Relaxed surfaces of MoN (P63mc)

Miller indices refer to the conventional cell with roughly a = 5.7 Å, c = 5.6 Å. A slab's termination, or an adsorbate's site, needn't be the most stable one. Unless it was free, the lattice is the bulk crystal's, which may come from another functional.

A (10-10) slab (24 Mo and 24 N atoms), relaxed in r2SCAN with the first 16 atoms held:
48
Lattice="5.6377 0 0 0 5.737 0 0 0 28.6582" pbc="T T F"
N 4.268 1.436 12.258
N 4.268 4.301 12.258
Mo 2.823 0 12.944
Mo 2.786 2.869 13.085
Mo 5.605 2.869 13.085
Mo 0.004 0 13.227
N 1.449 1.436 13.913
N 1.449 4.301 13.913
N 4.09 0 14.742
N 4.268 2.869 14.74
Mo 0.004 1.312 15.499
Mo 0.004 4.425 15.499
Mo 2.823 1.556 15.64
Mo 2.823 4.181 15.64
N 1.449 0 16.4
N 1.271 2.869 16.398
N 4.219 1.438 7.49
N 4.219 4.299 7.49
Mo 2.919 2.869 8.238
Mo 2.894 0 8.283
Mo 5.542 0 8.268
Mo 5.568 2.869 8.283
N 1.407 1.432 8.705
N 1.407 4.305 8.705
N 4.189 2.869 9.835
N 4.26 0 9.854
Mo 0.025 1.476 10.528
Mo 0.025 4.261 10.528
Mo 2.813 1.404 10.601
Mo 2.813 4.333 10.601
N 1.311 0 11.425
N 1.42 2.869 11.437
N 4.257 1.425 17.226
N 4.257 4.312 17.226
Mo 2.829 2.869 18.013
Mo 2.802 0 18.09
Mo 5.603 0 18.095
Mo 5.611 2.869 18.161
N 1.406 1.439 18.834
N 1.406 4.298 18.834
N 4.275 0 19.873
N 4.145 2.869 19.881
Mo 2.723 1.313 20.425
Mo 0.052 1.526 20.386
Mo 0.052 4.211 20.386
Mo 2.723 4.424 20.425
N 1.349 0 21.184
N 1.429 2.869 21.172

A (10-11) slab (24 Mo and 24 N atoms), relaxed in r2SCAN with the first 16 atoms held:
48
Lattice="5.737 0 0 2.8685 7.5146 0 0 0 24.6386" pbc="T T F"
N 2.869 2.049 11.017
N 5.737 2.181 11.137
Mo 2.869 7.49 11.398
Mo 1.556 3.714 11.475
Mo 4.181 3.714 11.475
Mo 5.737 7.424 11.528
N 5.737 5.258 11.639
N 2.869 5.393 11.755
N 1.432 0.54 12.998
N 4.305 0.54 12.998
Mo 2.869 2.211 13.18
Mo 4.425 5.922 13.233
Mo 7.049 5.922 13.233
Mo 5.737 2.09 13.261
N 1.432 3.749 13.621
N 4.305 3.749 13.621
N 5.737 5.514 7.362
N 2.869 5.556 7.383
Mo 2.869 3.228 7.811
Mo 5.737 3.309 7.803
Mo 4.315 6.946 7.829
Mo 7.159 6.946 7.829
N 2.869 1.193 7.92
N 5.737 1.158 7.883
N 4.297 3.865 9.249
N 7.178 3.865 9.249
Mo 1.35 1.742 9.429
Mo 4.387 1.742 9.429
Mo 5.737 5.55 9.441
Mo 2.869 5.492 9.474
N 4.292 7.079 9.891
N 7.182 7.079 9.891
N 2.869 6.249 14.77
N 5.737 6.354 14.85
Mo 1.349 0.357 15.233
Mo 4.388 0.357 15.233
Mo 5.737 4.149 15.233
Mo 2.869 4.111 15.336
N 2.869 1.978 15.415
N 5.737 2.038 15.456
N 4.319 4.695 16.783
N 7.155 4.695 16.783
Mo 1.459 2.589 16.881
Mo 4.278 2.589 16.881
Mo 5.737 6.422 16.87
Mo 2.869 6.462 16.875
N 1.433 0.355 17.311
N 4.304 0.355 17.311

A (20-21) slab (40 Mo and 40 N atoms), relaxed in r2SCAN with the first 28 atoms held:
80
Lattice="5.737 0 0 2.8685 12.3215 0 0 0 25.897" pbc="T T F"
N 2.869 12.149 10.847
N 1.432 6.152 10.918
N 4.305 6.152 10.918
N 5.737 12.311 10.921
Mo 1.556 4.19 11.787
Mo 4.181 4.19 11.787
Mo 5.737 10.288 11.837
Mo 2.869 10.265 11.981
N 2.869 8.234 12.741
N 1.436 2.236 12.814
N 4.301 2.236 12.814
N 5.737 8.398 12.811
Mo 5.737 0.637 12.859
Mo 2.869 0.546 12.973
N 5.737 4.987 13.12
Mo 4.425 6.712 13.053
Mo 7.049 6.712 13.053
N 2.869 5.149 13.194
N 4.305 11.311 13.191
N 7.17 11.311 13.191
Mo 2.869 3.125 14.11
Mo 4.181 9.349 14.06
Mo 7.293 9.349 14.06
Mo 5.737 3.103 14.254
N 5.737 1.071 15.015
N 2.869 1.235 15.085
N 4.301 7.395 15.087
N 7.173 7.395 15.087
Mo 2.869 12.052 7.525
Mo 5.737 12.1 7.499
N 5.737 10.234 8.219
N 2.869 10.25 8.246
N 1.437 0.994 8.414
N 4.3 0.994 8.414
N 1.414 4.165 8.37
N 4.323 4.165 8.37
Mo 2.869 2.755 8.473
Mo 5.737 2.572 8.633
N 2.869 7.09 8.64
N 5.737 7.135 8.616
Mo 4.258 8.609 8.651
Mo 7.216 8.609 8.651
Mo 5.737 5.226 9.309
Mo 4.387 11.302 9.522
Mo 7.087 11.302 9.522
Mo 2.869 5.164 9.666
N 2.869 3.095 10.494
N 5.737 3.255 10.561
Mo 2.869 7.785 10.613
N 4.307 9.403 10.554
N 7.167 9.403 10.554
Mo 1.349 1.563 10.703
Mo 4.388 1.563 10.703
Mo 5.737 7.702 10.682
Mo 2.869 5.712 15.314
Mo 5.737 5.774 15.276
Mo 4.397 11.885 15.312
Mo 7.077 11.885 15.312
N 1.438 4.125 15.442
N 4.299 4.125 15.442
N 5.737 10.173 15.385
N 2.869 10.291 15.44
Mo 1.303 2.122 16.42
Mo 4.434 2.122 16.42
Mo 2.869 8.328 16.421
Mo 5.737 8.35 16.492
N 1.421 0.2 17.316
N 4.316 0.2 17.316
Mo 2.869 10.997 17.318
Mo 5.737 11.054 17.317
Mo 1.559 4.667 17.404
Mo 4.178 4.667 17.404
N 5.737 6.316 17.529
N 2.869 3.114 17.566
N 5.737 3.228 17.598
N 2.869 6.377 17.551
N 4.297 9.399 17.732
N 7.177 9.399 17.732
Mo 4.334 7.561 18.455
Mo 7.14 7.561 18.455

A (30-31) slab (56 Mo and 56 N atoms), relaxed in r2SCAN with the first 44 atoms held:
112
Lattice="5.737 0 0 2.8685 17.6277 0 0 0 26.4403" pbc="T T F"
Mo 2.869 13.567 11.138
Mo 1.556 4.733 11.205
Mo 4.181 4.733 11.205
Mo 5.737 13.491 11.262
N 2.869 8.866 11.63
N 5.737 9.038 11.678
N 4.305 11.976 11.679
N 7.17 11.976 11.679
Mo 1.312 7.398 12.135
Mo 4.425 7.398 12.135
Mo 5.737 16.196 12.057
Mo 2.869 16.192 12.203
N 5.737 5.695 12.425
N 1.436 2.928 12.476
N 4.301 2.928 12.476
N 2.869 5.866 12.477
Mo 5.737 1.348 12.727
Mo 4.181 10.142 12.794
Mo 7.293 10.142 12.794
Mo 2.869 1.272 12.851
N 2.869 14.276 13.219
N 5.737 14.447 13.267
N 4.305 17.385 13.268
N 7.17 17.385 13.268
Mo 2.869 3.977 13.646
Mo 4.425 12.807 13.724
Mo 7.049 12.807 13.724
Mo 5.737 3.973 13.792
N 5.737 11.104 14.014
N 1.436 8.337 14.065
N 4.301 8.337 14.065
N 2.869 11.275 14.066
Mo 5.737 6.757 14.316
Mo 2.869 6.682 14.44
Mo 4.181 15.551 14.383
Mo 7.293 15.551 14.383
N 5.737 2.057 14.808
N 2.869 2.229 14.856
N 1.436 5.166 14.857
N 4.301 5.166 14.857
Mo 2.869 9.386 15.235
Mo 1.556 0.588 15.313
Mo 4.181 0.588 15.313
Mo 5.737 9.382 15.381
Mo 2.869 17.35 7.513
Mo 5.737 17.383 7.503
N 1.447 4.206 7.901
N 4.29 4.206 7.901
N 1.429 1.079 8.221
N 4.308 1.079 8.221
Mo 2.869 2.779 8.239
Mo 5.737 2.696 8.268
N 2.869 15.65 8.48
N 5.737 15.657 8.493
Mo 5.737 5.251 9.026
Mo 2.869 5.385 9.02
Mo 4.263 14.102 9.107
Mo 7.211 14.102 9.107
N 2.869 12.598 9.301
N 5.737 12.648 9.28
N 4.322 9.682 9.387
N 7.152 9.682 9.387
Mo 2.869 8.333 9.595
Mo 4.345 16.88 9.601
Mo 7.129 16.88 9.601
N 1.429 6.615 9.93
N 4.308 6.615 9.93
Mo 5.737 8.121 9.894
N 2.869 3.479 10.107
N 5.737 3.59 10.144
Mo 5.737 10.838 10.227
Mo 1.386 1.95 10.464
Mo 4.351 1.95 10.464
Mo 2.869 10.829 10.588
N 5.737 0.31 10.842
N 2.869 0.394 10.837
N 4.305 15.152 10.894
N 7.169 15.152 10.894
N 5.737 16.534 15.598
N 2.869 16.663 15.639
N 4.299 13.765 15.672
N 7.175 13.765 15.672
Mo 1.3 3.296 16.051
Mo 4.437 3.296 16.051
Mo 2.869 12.132 16.07
Mo 5.737 12.191 16.054
N 4.294 10.564 16.414
N 7.18 10.564 16.414
N 5.737 7.471 16.493
N 2.869 7.631 16.578
Mo 1.601 5.957 16.729
Mo 4.136 5.957 16.729
Mo 2.869 14.862 16.881
Mo 5.737 14.886 16.951
N 2.869 4.42 17.066
N 5.737 4.515 17.092
N 1.423 1.496 17.198
N 4.314 1.496 17.198
Mo 2.869 0.043 17.412
Mo 2.869 17.619 17.404
Mo 4.425 8.799 17.511
Mo 7.049 8.799 17.511
N 4.298 16.091 18.032
N 7.176 16.091 18.032
N 5.737 13.023 18.233
Mo 4.188 11.38 18.292
Mo 7.286 11.38 18.292
N 2.869 13.078 18.262
N 2.869 9.862 18.634
N 5.737 9.942 18.64
Mo 4.329 14.368 18.998
Mo 7.145 14.368 18.998
